Relaxed structures from a DFT study of these cases:
- a Si vacancy with added 2 H near the interface of SiO2 on the polar faces of 4H-SiC
- a Si vacancy near the interface of SiO2 on the polar faces of 4H-SiC

They can include metastable forms and reference structures, such as a clean host or a free molecule. Learned potentials proposed many of the starting structures, and made any amorphous part.

A periodic cell (C91H10O63Si119, charge -1, net moment 1 μB), relaxed in r2SCAN:
283
Lattice="11.0972 0 0 -0.4268 11.089 0 -0.8096 0.6209 25.9901" pbc="T T T"
C 4.059 4.632 0.494
C 4.929 1.631 0.636
C 3.169 7.621 0.618
C 10.848 0.108 0.75
C 7.958 1.037 0.724
C 1.883 2.379 0.745
C 0.97 5.297 0.716
C 6.156 6.859 0.688
C 8.274 9.023 0.69
C 2.315 10.556 0.745
C 10.011 3.048 0.771
C 7.031 3.885 0.765
C 9.18 6.062 0.803
C 0.181 8.285 0.788
C 5.301 9.812 0.769
Si 3.623 2.894 1.226
Si 2.752 5.849 1.163
Si 6.594 2.171 1.34
Si 5.737 5.125 1.287
Si 7.852 7.317 1.344
Si 4.876 8.082 1.325
Si 1.893 8.814 1.334
Si 7.031 10.317 1.263
Si 1.457 0.658 1.369
Si 0.603 3.575 1.374
Si 8.735 4.313 1.382
Si -0.228 6.581 1.424
Si 9.981 9.495 1.367
Si 4.032 11.038 1.353
Si 9.63 1.361 1.485
C 3.618 2.893 3.148
C 2.748 5.838 3.112
C 1.466 0.665 3.245
C 6.593 2.146 3.223
C 0.616 3.604 3.249
C 5.727 5.106 3.182
C 7.874 7.315 3.222
C 4.876 8.067 3.203
C 1.903 8.801 3.218
C 9.998 9.517 3.243
C 7.032 10.307 3.179
C 4.033 11.031 3.228
C 9.6 1.384 3.317
C 8.734 4.351 3.251
C -0.224 6.567 3.274
Si 3.183 1.174 3.849
Si 5.308 3.38 3.835
Si 2.338 4.119 3.813
Si 7.437 5.59 3.848
Si 4.447 6.336 3.816
Si 1.494 7.067 3.842
Si 6.589 8.567 3.831
Si 6.169 0.424 3.856
Si 0.208 1.891 3.913
Si 8.296 2.628 3.886
Si 10.443 4.84 3.885
Si 9.581 7.801 3.88
Si 3.605 9.302 3.859
Si 0.616 10.024 3.87
Si 8.725 10.747 3.891
C 6.169 0.411 5.744
C 3.182 1.168 5.746
C 5.311 3.372 5.73
C 2.341 4.117 5.718
C 7.441 5.592 5.734
C 4.452 6.337 5.714
C 1.491 7.069 5.732
C 6.587 8.561 5.724
C 3.606 9.298 5.747
C 0.198 1.893 5.784
C 8.295 2.628 5.763
C 10.441 4.846 5.761
C 9.586 7.806 5.756
C 0.618 10.029 5.758
C 8.723 10.752 5.766
Si 1.481 0.665 6.4
Si 9.576 1.391 6.388
Si 6.583 2.13 6.381
Si 3.612 2.886 6.383
Si 0.638 3.624 6.378
Si 8.724 4.359 6.374
Si 5.726 5.104 6.353
Si 2.76 5.835 6.37
Si -0.218 6.576 6.369
Si 7.866 7.327 6.356
Si 4.882 8.062 6.376
Si 1.903 8.797 6.379
Si 10.009 9.53 6.396
Si 7.015 10.272 6.397
Si 4.035 11.02 6.392
C 8.727 4.359 8.248
C 5.723 5.104 8.224
C -0.214 6.582 8.243
C 7.869 7.337 8.218
C 1.479 0.669 8.286
C 9.575 1.391 8.256
C 6.58 2.12 8.261
C 3.614 2.882 8.28
C 0.641 3.626 8.253
C 2.752 5.831 8.256
C 4.88 8.059 8.266
C 1.898 8.799 8.256
C 10.012 9.537 8.277
C 7.019 10.274 8.273
C 4.032 11.014 8.273
Si 6.986 3.856 8.843
Si 9.158 6.121 8.834
Si 7.871 0.905 8.929
Si 4.881 1.638 8.948
Si 1.911 2.4 8.923
Si 10.036 3.107 8.854
Si 4.034 4.609 8.911
Si 1.052 5.345 8.908
Si 6.17 6.83 8.881
Si 3.173 7.559 8.891
Si 0.198 8.305 8.901
Si 8.292 9.047 8.905
Si 2.337 10.518 8.913
Si -0.663 11.268 8.909
Si 5.315 9.782 8.968
C 10.053 3.104 10.714
C 6.984 3.837 10.695
C 9.177 6.128 10.684
C 6.308 6.707 10.707
C 7.9 0.926 10.839
C 1.908 2.413 10.829
C 4.036 4.613 10.821
C 1.052 5.339 10.819
C 3.093 7.538 10.764
C 0.19 8.305 10.794
C 8.304 9.055 10.799
C 5.349 9.891 10.781
C 2.33 10.526 10.802
C -0.661 11.282 10.8
C 4.87 1.658 10.876
Si 8.729 4.364 11.107
H 4.095 7.86 11.059
Si 1.482 0.676 11.41
Si 6.607 2.15 11.45
Si 5.765 5.099 11.401
Si -0.248 6.568 11.4
Si 7.879 7.323 11.405
Si 1.895 8.807 11.421
Si 10.011 9.551 11.397
Si 6.989 10.262 11.441
Si 9.592 1.434 11.453
Si 3.604 2.906 11.497
Si 0.604 3.625 11.455
Si 2.763 5.843 11.451
Si 4.052 10.96 11.472
H 5.014 8.212 12.57
C 8.739 4.35 12.834
C 1.482 0.684 13.272
C 5.815 5.091 13.291
C -0.276 6.541 13.307
C 7.903 7.287 13.32
C 1.892 8.803 13.308
C 10.022 9.568 13.27
C 9.593 1.463 13.437
C 6.623 2.178 13.389
C 0.57 3.634 13.416
C 2.792 5.867 13.363
C 7.029 10.281 13.358
C 4.021 10.984 13.417
C 3.585 2.928 13.465
C 4.936 8.08 13.663
Si 7.639 5.45 13.812
Si 8.358 2.885 13.885
Si 10.2 4.801 13.857
Si 1.432 7.079 13.903
Si 9.609 7.826 13.86
Si 0.623 10.051 13.889
Si 8.737 10.789 13.937
Si 6.172 0.428 13.972
Si 3.172 1.153 13.962
Si 0.231 1.882 13.998
Si 5.351 3.411 13.966
Si 2.255 4.202 14.042
Si 4.555 6.299 13.968
Si 6.691 8.547 14.058
Si 3.547 9.245 14.107
C 8.725 4.41 15.158
H 1.28 7.138 15.353
O 9.599 7.971 15.499
O 0.666 10.223 15.541
O 6.056 0.446 15.597
O 2.963 1.039 15.602
O 5.509 3.588 15.61
O 4.754 6.109 15.603
O 8.785 10.55 15.58
O 0.436 1.67 15.669
O 2.007 4.48 15.669
O 7.063 8.588 15.684
O 3.246 9.001 15.727
Si 1.539 0.551 16.224
H 8.709 4.449 16.244
Si 8.567 9.043 16.164
Si 5.174 4.862 16.547
Si 6.214 0.774 17.15
H 10.394 1.742 17.077
Si 2.403 5.115 17.111
O 2.45 6.732 17.139
Si 3.052 8.244 17.154
O 7.445 1.807 17.326
O 3.872 4.522 17.451
O 6.27 5.238 17.674
O 8.839 8.995 17.737
O 4.884 1.495 17.757
O 4.531 8.194 17.8
O 1.24 11.492 17.83
O 10.019 1.547 17.95
O 6.065 10.439 17.89
O 2.055 9.063 18.139
O 1.49 4.56 18.333
Si 8.611 2.167 18.384
O 8.73 3.788 18.533
Si 5.58 9.082 18.633
O 8.959 6.501 18.71
Si 8.413 8.014 18.943
O 6.8 8.092 19.014
Si 1.47 10.327 18.96
Si 4.551 2.222 19.169
O 2.983 2.586 19.32
Si 5.879 5.04 19.272
O 5.47 3.493 19.483
Si 8.704 5.096 19.49
Si 1.872 3.697 19.663
H 4.839 5.956 19.73
O 0.051 10.056 19.677
O 8.166 1.462 19.776
O 4.863 9.542 19.997
O 7.23 5.247 20.144
O 0.515 2.998 20.213
O 2.507 10.669 20.184
O 4.979 1.15 20.294
O 9.04 8.601 20.302
O 9.802 4.889 20.653
Si 4.062 10.756 20.677
Si 10.082 9.712 20.838
O 2.422 4.659 20.88
Si 8.659 1.184 21.283
Si -0.526 3.618 21.303
O 9.243 11.004 21.336
O 9.504 2.498 21.735
O 1.046 6.712 21.751
O -0.234 9.042 22.09
O 7.337 0.947 22.208
Si 1.645 5.261 22.175
O 4.516 10.665 22.231
O 0.403 4.233 22.504
Si 0.189 7.646 22.76
Si 5.617 11.527 23.068
O 9.959 6.801 23.197
O 2.53 5.525 23.504
O 5.216 1.575 23.83
O 1.138 7.915 24.049
O 8.833 4.457 24.086
O 4.093 3.7 24.21
O 9.766 2.03 24.308
O 5.08 5.987 24.301
O 3.933 8.178 24.259
O 6.672 8.248 24.266
O 2.384 10.112 24.323
O 8.707 10.374 24.322
O 6.162 10.656 24.301
O -0.002 11.235 24.321
O 2.618 1.579 24.355
Si 9.587 5.876 24.464
Si 3.676 5.178 24.603
Si 4.067 2.206 24.747
Si 5.319 7.511 24.814
Si 2.44 8.559 24.763
Si 7.314 9.669 24.83
Si 1.497 11.315 24.896
Si 9.631 11.623 24.88
Si 8.798 3.12 25.037
O 7.445 2.139 25.313
O -0.096 5.665 25.273
O 8.54 6.758 25.342
H 0.992 3.012 25.64
H 6.254 4.494 25.66
H -0.648 8.859 25.683
H 4.459 10.444 25.667

A periodic cell (C91H10O63Si119), relaxed in r2SCAN:
283
Lattice="11.0972 0 0 -0.4268 11.089 0 -0.8096 0.6209 25.9901" pbc="T T T"
C 4.061 4.633 0.492
C 4.93 1.633 0.634
C 3.171 7.623 0.615
C 10.85 0.109 0.748
C 7.96 1.038 0.721
C 1.885 2.38 0.744
C 0.971 5.298 0.712
C 6.158 6.86 0.686
C 8.276 9.024 0.688
C 2.317 10.557 0.743
C 10.013 3.049 0.77
C 7.032 3.887 0.763
C 9.182 6.063 0.801
C 0.183 8.286 0.787
C 5.303 9.813 0.768
Si 3.625 2.896 1.22
Si 2.753 5.85 1.156
Si 6.595 2.172 1.333
Si 5.738 5.127 1.28
Si 7.854 7.318 1.338
Si 4.878 8.082 1.318
Si 1.895 8.815 1.327
Si 7.033 10.318 1.255
Si 4.033 11.04 1.347
Si 1.459 0.659 1.363
Si 0.604 3.576 1.368
Si 8.737 4.314 1.376
Si -0.226 6.582 1.419
Si 9.983 9.496 1.361
Si 9.633 1.362 1.479
C 3.62 2.895 3.148
C 2.75 5.839 3.111
C 1.468 0.666 3.244
C 6.595 2.148 3.221
C 0.618 3.606 3.248
C 8.736 4.353 3.249
C 5.729 5.108 3.181
C 7.876 7.316 3.22
C 4.878 8.069 3.201
C 1.905 8.802 3.216
C 10 9.519 3.242
C 7.034 10.309 3.176
C 4.035 11.033 3.227
C 9.602 1.386 3.315
C -0.222 6.568 3.273
Si 6.171 0.426 3.847
Si 3.184 1.176 3.842
Si 5.31 3.383 3.828
Si 2.34 4.121 3.806
Si 7.439 5.591 3.841
Si 4.448 6.338 3.808
Si 1.496 7.069 3.836
Si 6.591 8.568 3.821
Si 3.607 9.303 3.849
Si 0.21 1.893 3.907
Si 8.298 2.63 3.878
Si 10.445 4.841 3.879
Si 9.584 7.802 3.872
Si 0.618 10.025 3.863
Si 8.727 10.748 3.883
C 6.171 0.414 5.742
C 3.184 1.169 5.746
C 5.313 3.375 5.73
C 2.342 4.118 5.718
C 7.442 5.595 5.733
C 4.452 6.339 5.713
C 1.492 7.07 5.732
C 6.589 8.563 5.721
C 3.607 9.3 5.744
C 0.201 1.894 5.783
C 8.297 2.63 5.761
C 10.443 4.847 5.76
C 9.589 7.807 5.754
C 0.621 10.03 5.757
C 8.727 10.754 5.763
Si 5.728 5.107 6.344
Si 7.869 7.329 6.345
Si 1.483 0.666 6.393
Si 9.579 1.393 6.379
Si 6.586 2.135 6.371
Si 3.614 2.888 6.376
Si 0.639 3.625 6.372
Si 8.727 4.361 6.366
Si 2.76 5.836 6.364
Si -0.216 6.577 6.362
Si 4.882 8.063 6.357
Si 1.904 8.797 6.372
Si 10.013 9.531 6.388
Si 7.02 10.275 6.38
Si 4.037 11.021 6.377
C 8.729 4.361 8.247
C 5.723 5.109 8.225
C -0.212 6.582 8.242
C 7.874 7.342 8.215
C 1.483 0.669 8.286
C 9.578 1.393 8.254
C 6.582 2.125 8.259
C 3.616 2.882 8.279
C 0.642 3.625 8.253
C 2.753 5.831 8.257
C 4.879 8.059 8.264
C 1.901 8.798 8.257
C 10.016 9.539 8.275
C 7.026 10.278 8.267
C 4.034 11.015 8.272
Si 10.037 3.109 8.85
Si 6.989 3.863 8.835
Si 9.16 6.121 8.826
Si 7.876 0.914 8.915
Si 4.885 1.642 8.936
Si 1.911 2.4 8.92
Si 4.033 4.609 8.908
Si 1.05 5.343 8.905
Si 6.181 6.834 8.868
Si 3.167 7.556 8.89
Si 0.199 8.303 8.898
Si 8.302 9.05 8.895
Si 5.325 9.782 8.916
Si 2.335 10.517 8.91
Si -0.66 11.269 8.905
C 10.048 3.103 10.714
C 6.979 3.853 10.691
C 9.172 6.129 10.68
C 6.309 6.734 10.706
C 7.891 0.934 10.832
C 1.907 2.411 10.829
C 4.033 4.605 10.822
C 1.044 5.336 10.82
C 3.093 7.533 10.766
C 0.19 8.303 10.794
C 8.313 9.059 10.797
C 5.372 9.925 10.761
C 2.325 10.519 10.804
C -0.662 11.283 10.8
C 4.881 1.638 10.87
Si 8.728 4.367 11.11
H 4.095 7.823 11.078
Si 1.476 0.678 11.415
Si 5.747 5.114 11.414
Si -0.251 6.57 11.406
Si 7.886 7.333 11.418
Si 1.889 8.8 11.431
Si 10.021 9.554 11.402
Si 9.596 1.433 11.46
Si 6.602 2.158 11.461
Si 3.596 2.898 11.506
Si 0.6 3.624 11.46
Si 2.751 5.836 11.46
Si 7.03 10.268 11.465
Si 4.015 10.958 11.502
H 5.003 8.187 12.581
C 8.735 4.351 12.835
C 1.48 0.683 13.274
C 5.81 5.096 13.295
C -0.281 6.541 13.31
C 7.901 7.289 13.323
C 1.889 8.8 13.314
C 10.022 9.568 13.273
C 9.59 1.462 13.44
C 6.62 2.18 13.391
C 0.567 3.632 13.417
C 2.788 5.865 13.367
C 7.028 10.28 13.363
C 4.018 10.978 13.424
C 3.583 2.925 13.468
C 4.933 8.081 13.672
Si 7.637 5.45 13.818
Si 8.357 2.887 13.892
Si 10.197 4.8 13.862
Si 1.426 7.076 13.913
Si 9.609 7.827 13.869
Si 0.621 10.051 13.898
Si 8.741 10.789 13.949
Si 6.17 0.431 13.982
Si 3.164 1.153 13.973
Si 0.231 1.881 14.006
Si 5.347 3.414 13.975
Si 4.548 6.296 13.984
Si 2.249 4.201 14.052
Si 6.691 8.544 14.071
Si 3.537 9.239 14.126
C 8.722 4.411 15.161
H 1.273 7.135 15.361
O 9.595 7.972 15.503
O 0.662 10.224 15.544
O 6.052 0.444 15.599
O 2.96 1.034 15.606
O 5.51 3.594 15.612
O 4.754 6.109 15.61
O 8.782 10.548 15.586
O 0.438 1.671 15.669
O 1.999 4.479 15.672
O 7.062 8.588 15.688
O 3.238 8.996 15.736
Si 1.536 0.549 16.238
H 8.704 4.449 16.247
Si 8.566 9.041 16.179
Si 5.171 4.862 16.561
H 10.399 1.764 17.094
Si 2.395 5.111 17.121
O 2.444 6.728 17.136
Si 6.215 0.769 17.16
Si 3.047 8.239 17.171
O 7.45 1.798 17.321
O 3.864 4.516 17.449
O 6.266 5.239 17.682
O 8.837 8.992 17.747
O 4.886 1.49 17.76
O 4.53 8.187 17.802
O 1.24 11.488 17.837
O 6.065 10.428 17.885
O 10.018 1.543 17.956
O 2.05 9.062 18.146
O 1.482 4.552 18.336
Si 8.608 2.165 18.389
O 8.725 3.787 18.526
Si 5.577 9.076 18.64
O 8.957 6.498 18.71
Si 8.411 8.008 18.956
O 6.797 8.087 19.018
Si 1.465 10.324 18.974
Si 4.55 2.217 19.175
O 2.982 2.582 19.316
Si 5.881 5.035 19.285
O 5.471 3.488 19.48
Si 8.706 5.091 19.491
Si 1.87 3.689 19.669
H 4.839 5.95 19.741
O 0.042 10.055 19.677
O 8.159 1.459 19.777
O 4.855 9.54 19.996
O 0.516 2.986 20.218
O 7.234 5.242 20.151
O 2.501 10.665 20.194
O 4.975 1.145 20.297
O 9.038 8.597 20.311
O 9.809 4.884 20.647
Si 4.058 10.752 20.684
Si 10.078 9.712 20.845
O 2.421 4.656 20.879
Si 8.655 1.183 21.285
Si -0.526 3.613 21.306
O 9.238 11.003 21.338
O 9.498 2.498 21.735
O 1.047 6.712 21.749
O -0.231 9.044 22.093
O 7.334 0.945 22.21
Si 1.644 5.26 22.175
O 4.517 10.658 22.236
O 0.403 4.232 22.506
Si 0.191 7.646 22.758
Si 5.617 11.524 23.07
O 9.961 6.802 23.195
O 2.531 5.525 23.503
O 5.215 1.572 23.831
O 1.139 7.915 24.049
O 8.831 4.46 24.086
O 4.098 3.701 24.21
O 9.768 2.032 24.306
O 5.083 5.987 24.3
O 3.936 8.179 24.257
O 6.677 8.247 24.264
O 2.388 10.114 24.321
O 8.709 10.374 24.321
O 6.162 10.656 24.306
O -0.002 11.234 24.319
O 2.616 1.583 24.355
Si 9.588 5.877 24.46
Si 3.678 5.179 24.597
Si 4.067 2.207 24.742
Si 5.322 7.512 24.808
Si 2.442 8.56 24.757
Si 7.317 9.669 24.826
Si 1.498 11.316 24.891
Si 9.633 11.625 24.874
Si 8.798 3.122 25.032
O 7.446 2.14 25.312
O -0.095 5.662 25.272
O 8.545 6.762 25.342
H 0.994 3.013 25.639
H 6.255 4.495 25.658
H -0.646 8.86 25.681
H 4.46 10.445 25.666

A periodic cell (C91H10O63Si119), relaxed in r2SCAN:
283
Lattice="11.0972 0 0 -0.4268 11.089 0 -0.8096 0.6209 25.9901" pbc="T T T"
C 4.06 4.633 0.492
C 4.929 1.633 0.633
C 3.17 7.623 0.615
C 10.849 0.109 0.748
C 7.959 1.039 0.72
C 1.883 2.38 0.743
C 0.97 5.299 0.713
C 6.157 6.861 0.686
C 8.275 9.024 0.688
C 2.316 10.557 0.743
C 10.012 3.049 0.77
C 7.032 3.887 0.762
C 9.182 6.064 0.801
C 0.182 8.286 0.787
C 5.302 9.814 0.767
Si 3.623 2.896 1.219
Si 2.752 5.851 1.156
Si 6.595 2.172 1.332
Si 5.737 5.127 1.279
Si 7.853 7.318 1.338
Si 4.877 8.083 1.317
Si 1.894 8.816 1.328
Si 7.032 10.319 1.254
Si 4.032 11.04 1.346
Si 1.457 0.659 1.363
Si 0.603 3.576 1.368
Si 8.736 4.314 1.376
Si -0.227 6.582 1.42
Si 9.982 9.496 1.362
Si 9.631 1.362 1.479
C 3.618 2.896 3.146
C 2.749 5.84 3.111
C 1.466 0.666 3.244
C 6.594 2.149 3.219
C 0.617 3.606 3.248
C 8.735 4.353 3.249
C 5.728 5.109 3.18
C 7.875 7.316 3.221
C 4.878 8.07 3.201
C 1.904 8.803 3.217
C 9.999 9.518 3.243
C 7.034 10.31 3.176
C 4.034 11.034 3.225
C 9.601 1.386 3.315
C -0.222 6.569 3.274
Si 6.171 0.427 3.845
Si 3.182 1.176 3.84
Si 5.308 3.382 3.826
Si 2.339 4.122 3.805
Si 7.437 5.591 3.841
Si 4.448 6.339 3.808
Si 1.495 7.069 3.837
Si 6.591 8.569 3.821
Si 3.606 9.304 3.849
Si 0.209 1.893 3.907
Si 8.297 2.63 3.877
Si 10.444 4.841 3.88
Si 9.582 7.802 3.874
Si 0.618 10.024 3.865
Si 8.727 10.749 3.883
C 6.17 0.416 5.738
C 3.181 1.171 5.742
C 5.311 3.374 5.726
C 2.341 4.12 5.717
C 7.44 5.594 5.733
C 4.454 6.343 5.712
C 1.493 7.071 5.734
C 6.591 8.566 5.721
C 3.608 9.303 5.744
C 0.2 1.895 5.783
C 8.296 2.63 5.76
C 10.442 4.848 5.761
C 9.586 7.806 5.757
C 0.621 10.028 5.76
C 8.728 10.754 5.764
Si 5.725 5.105 6.342
Si 7.865 7.328 6.347
Si 1.481 0.666 6.393
Si 9.579 1.395 6.378
Si 6.585 2.136 6.368
Si 3.611 2.888 6.373
Si 0.639 3.626 6.372
Si 8.726 4.361 6.366
Si 2.763 5.837 6.364
Si -0.216 6.577 6.365
Si 4.886 8.068 6.356
Si 1.908 8.797 6.374
Si 10.012 9.53 6.39
Si 7.02 10.279 6.379
Si 4.035 11.028 6.373
C 8.727 4.361 8.247
C 5.718 5.1 8.219
C -0.213 6.583 8.246
C 7.863 7.338 8.221
C 1.48 0.667 8.285
C 9.579 1.394 8.253
C 6.581 2.127 8.255
C 3.61 2.88 8.275
C 0.643 3.627 8.253
C 2.76 5.829 8.255
C 4.891 8.073 8.263
C 1.91 8.8 8.261
C 10.013 9.534 8.279
C 7.024 10.287 8.266
C 4.033 11.027 8.264
Si 10.037 3.11 8.85
Si 6.987 3.86 8.835
Si 9.156 6.12 8.827
Si 7.877 0.92 8.913
Si 4.881 1.651 8.934
Si 1.908 2.399 8.92
Si 4.03 4.603 8.905
Si 1.055 5.346 8.907
Si 6.16 6.816 8.868
Si 3.188 7.55 8.9
Si 0.207 8.301 8.9
Si 8.295 9.048 8.898
Si 5.317 9.806 8.898
Si 2.337 10.521 8.909
Si -0.663 11.267 8.905
C 10.045 3.101 10.714
C 6.979 3.837 10.691
C 9.154 6.13 10.681
C 6.265 6.694 10.708
C 3.049 7.497 10.742
C 7.886 0.928 10.83
C 1.902 2.406 10.829
C 4.028 4.592 10.818
C 1.04 5.333 10.822
C 0.206 8.299 10.796
C 8.299 9.053 10.8
C 5.339 9.88 10.778
C 2.333 10.527 10.804
C -0.668 11.278 10.8
C 4.876 1.653 10.87
Si 8.722 4.361 11.11
H 5.103 8.856 11.062
Si 1.472 0.674 11.415
Si 5.744 5.084 11.41
Si -0.252 6.569 11.409
Si 7.856 7.329 11.422
Si 1.935 8.809 11.442
Si 10.018 9.551 11.405
Si 9.588 1.433 11.458
Si 6.601 2.157 11.458
Si 3.594 2.894 11.502
Si 0.599 3.617 11.463
Si 2.778 5.836 11.467
Si 7.028 10.292 11.458
Si 4.021 11.005 11.49
H 4.938 8.108 12.586
C 8.732 4.348 12.836
C 1.476 0.679 13.274
C 5.806 5.087 13.296
C -0.283 6.539 13.31
C 7.892 7.285 13.323
C 1.893 8.8 13.32
C 10.018 9.563 13.273
C 9.586 1.459 13.438
C 6.618 2.177 13.391
C 0.564 3.629 13.419
C 2.788 5.861 13.373
C 7.023 10.28 13.357
C 4.018 10.982 13.419
C 3.579 2.921 13.468
C 4.924 8.069 13.681
Si 7.631 5.443 13.819
Si 8.354 2.883 13.892
Si 10.193 4.797 13.862
Si 1.427 7.073 13.911
Si 9.602 7.823 13.868
Si 0.619 10.048 13.898
Si 8.737 10.787 13.947
Si 6.167 0.431 13.984
Si 3.162 1.151 13.973
Si 0.227 1.877 14.006
Si 5.344 3.407 13.977
Si 4.547 6.287 13.994
Si 2.246 4.196 14.053
Si 6.683 8.543 14.065
Si 3.539 9.24 14.13
C 8.719 4.408 15.161
H 1.271 7.136 15.36
O 9.584 7.967 15.501
O 0.658 10.219 15.544
O 6.051 0.439 15.601
O 2.957 1.029 15.606
O 5.507 3.579 15.615
O 4.758 6.095 15.618
O 8.777 10.544 15.584
O 0.435 1.665 15.669
O 1.998 4.474 15.673
O 7.052 8.59 15.682
O 3.24 9.003 15.741
Si 1.533 0.544 16.238
H 8.701 4.446 16.248
Si 8.556 9.038 16.177
Si 5.171 4.846 16.567
H 10.397 1.759 17.094
Si 2.395 5.107 17.122
O 2.446 6.724 17.133
Si 6.213 0.766 17.162
Si 3.047 8.237 17.171
O 7.448 1.795 17.322
O 3.861 4.507 17.453
O 6.267 5.223 17.687
O 8.829 8.988 17.744
O 4.884 1.491 17.761
O 4.529 8.183 17.804
O 1.239 11.483 17.837
O 6.06 10.426 17.889
O 10.016 1.538 17.956
O 2.047 9.055 18.147
O 1.48 4.551 18.338
Si 8.607 2.161 18.39
O 8.727 3.783 18.527
Si 5.574 9.072 18.643
O 8.954 6.494 18.71
Si 8.407 8.005 18.955
O 6.794 8.083 19.02
Si 1.463 10.319 18.974
Si 4.546 2.213 19.178
O 2.978 2.577 19.317
Si 5.88 5.029 19.29
O 5.466 3.484 19.491
Si 8.706 5.087 19.492
Si 1.867 3.686 19.67
H 4.841 5.948 19.742
O 0.039 10.053 19.676
O 8.158 1.456 19.778
O 4.851 9.533 20
O 0.513 2.984 20.219
O 7.234 5.236 20.154
O 2.498 10.659 20.195
O 4.972 1.138 20.297
O 9.035 8.595 20.31
O 9.809 4.883 20.648
Si 4.054 10.746 20.687
Si 10.075 9.709 20.844
O 2.42 4.653 20.88
Si 8.653 1.181 21.286
Si -0.527 3.611 21.307
O 9.236 11.001 21.339
O 9.496 2.497 21.736
O 1.046 6.71 21.749
O -0.232 9.042 22.092
O 7.332 0.943 22.21
Si 1.643 5.258 22.175
O 4.514 10.655 22.238
O 0.401 4.23 22.507
Si 0.19 7.645 22.757
Si 5.615 11.523 23.071
O 9.96 6.802 23.195
O 2.529 5.524 23.503
O 5.213 1.571 23.83
O 1.139 7.915 24.048
O 8.83 4.46 24.086
O 4.097 3.701 24.209
O 9.767 2.032 24.307
O 5.082 5.988 24.3
O 3.935 8.179 24.258
O 6.676 8.247 24.264
O 2.386 10.114 24.321
O 8.708 10.374 24.321
O 6.161 10.656 24.308
O -0.003 11.234 24.32
O 2.614 1.583 24.355
Si 9.587 5.878 24.46
Si 3.677 5.179 24.597
Si 4.066 2.207 24.742
Si 5.321 7.512 24.808
Si 2.441 8.56 24.757
Si 7.316 9.669 24.826
Si 1.496 11.316 24.89
Si 9.631 11.624 24.874
Si 8.797 3.122 25.032
O 7.445 2.14 25.311
O -0.096 5.663 25.273
O 8.544 6.763 25.342
H 0.991 3.013 25.638
H 6.255 4.497 25.657
H -0.647 8.859 25.682
H 4.459 10.445 25.665
